Relaxed structures: Fm-3m HfN(100) on Pm-3m TiTc(110)

4 cells of HfN(100) on 3 of TiTc(110), with [001] along [1-10]; the film is strained by +2.6% and −3.3% in the plane and +0.4% along its normal. The learned potential PET-MAD placed the film on the substrate, for up to three pairs of terminations. DFT then relaxed up to 6 Å on each side of the interface, with the rest of the substrate held and the rest of the film rigid, and the same atoms of each slab alone.

The interface (24 Hf, 24 N, 18 Tc and 18 Ti atoms), relaxed in r2SCAN+rVV10:
84
Lattice="0 4.3672 0 -9.2641 0 0 0 0 38.4" pbc="T T F"
Tc -7.718 4.365 6.807
Tc -4.63 4.365 6.807
Tc -1.542 4.365 6.807
Ti -9.262 2.178 6.868
Ti -6.174 2.178 6.868
Ti -3.086 2.178 6.868
Tc -7.717 2.183 8.936
Tc -4.629 2.183 8.936
Tc -1.541 2.183 8.936
Ti -9.26 4.366 8.955
Ti -6.172 4.366 8.955
Ti -3.084 4.366 8.955
Ti -6.178 2.183 11.115
Ti -3.09 2.183 11.115
Ti -0.002 2.183 11.115
Tc -7.72 4.367 11.112
Tc -4.632 4.367 11.112
Tc -1.544 4.367 11.112
Tc -1.546 2.183 13.243
Ti -9.235 4.366 13.246
Ti -3.121 4.367 13.245
Tc -7.699 2.183 13.319
Tc -4.657 2.183 13.318
Ti -6.178 4.367 13.346
Tc -1.546 4.367 15.317
Ti -9.179 2.183 15.361
Ti -3.178 2.183 15.361
Ti -6.178 2.183 15.633
Tc -7.693 4.366 15.576
Tc -4.664 4.367 15.575
Tc -1.547 2.183 17.257
Ti -2.966 4.367 17.417
Ti -0.128 4.366 17.419
Ti -6.178 4.367 17.904
Tc -7.908 2.183 17.997
Tc -4.449 2.183 17.996
Hf -1.545 2.183 19.807
Hf -6.177 2.183 20.119
Hf -8.437 4.366 20.138
Hf -3.918 4.366 20.137
N -8.49 2.183 20.24
N -3.865 2.183 20.24
N -6.177 4.366 20.315
N -1.545 4.366 20.288
Hf -8.527 2.183 22.45
N -6.177 2.183 22.439
Hf -3.827 2.183 22.45
N -1.545 2.183 22.44
N -8.496 4.366 22.411
N -3.858 4.366 22.41
Hf -6.176 4.366 22.514
Hf -1.546 4.366 22.457
N -8.5 2.183 24.733
Hf -6.176 2.183 24.732
N -3.854 2.183 24.733
Hf -1.545 2.183 24.743
Hf -8.488 4.366 24.724
Hf -3.865 4.366 24.723
N -6.177 4.366 24.767
N -1.545 4.366 24.751
Hf -8.492 2.183 26.996
N -6.176 2.183 26.996
Hf -3.86 2.183 26.996
N -1.544 2.183 26.996
N -8.492 4.366 26.996
Hf -6.176 4.366 26.996
N -3.86 4.366 26.996
Hf -1.544 4.366 26.996
Hf -6.175 2.182 29.25
Hf -1.543 2.182 29.25
Hf -8.491 4.365 29.25
Hf -3.859 4.365 29.25
N -8.49 2.182 29.268
N -3.858 2.182 29.268
N -6.174 4.365 29.268
N -1.542 4.365 29.268
Hf -8.489 2.183 31.411
Hf -3.857 2.183 31.411
Hf -6.173 4.367 31.411
Hf -1.541 4.367 31.411
N -6.173 2.183 31.622
N -1.541 2.183 31.622
N -8.489 4.366 31.622
N -3.857 4.366 31.622

The strained slab of Fm-3m HfN(100) alone (24 Hf and 24 N atoms), relaxed in r2SCAN+rVV10:
48
Lattice="0 4.3672 0 -9.2641 0 0 0 0 25.6" pbc="T T F"
N -6.178 0.001 7.098
N -1.546 0.001 7.098
N -8.494 2.185 7.098
N -3.862 2.185 7.098
Hf -8.494 0.001 7.259
Hf -3.862 0.001 7.259
Hf -6.178 2.185 7.259
Hf -1.546 2.185 7.259
N -8.495 0.001 9.345
N -3.863 0.001 9.345
N -6.176 2.185 9.345
N -1.544 2.185 9.345
Hf -6.179 0.001 9.474
Hf -1.547 0.001 9.474
Hf -8.493 2.185 9.473
Hf -3.861 2.185 9.473
Hf -8.492 0.001 11.609
Hf -3.86 0.001 11.609
Hf -6.177 2.185 11.608
Hf -1.545 2.185 11.608
N -6.176 0.001 11.742
N -1.544 0.001 11.742
N -8.494 2.185 11.742
N -3.862 2.185 11.742
N -8.492 0.001 13.926
Hf -6.176 0.001 13.926
N -3.86 0.001 13.926
Hf -1.544 0.001 13.926
Hf -8.492 2.185 13.926
N -6.176 2.185 13.926
Hf -3.86 2.185 13.926
N -1.544 2.185 13.926
Hf -8.491 0 16.179
N -6.174 0 16.198
Hf -3.859 0 16.179
N -1.542 0 16.198
N -8.49 2.184 16.198
Hf -6.175 2.184 16.179
N -3.858 2.184 16.198
Hf -1.543 2.184 16.179
Hf -6.173 0.002 18.34
Hf -1.541 0.002 18.34
Hf -8.489 2.185 18.34
Hf -3.857 2.185 18.34
N -8.49 0.001 18.551
N -3.857 0.001 18.551
N -6.174 2.185 18.551
N -1.542 2.185 18.551
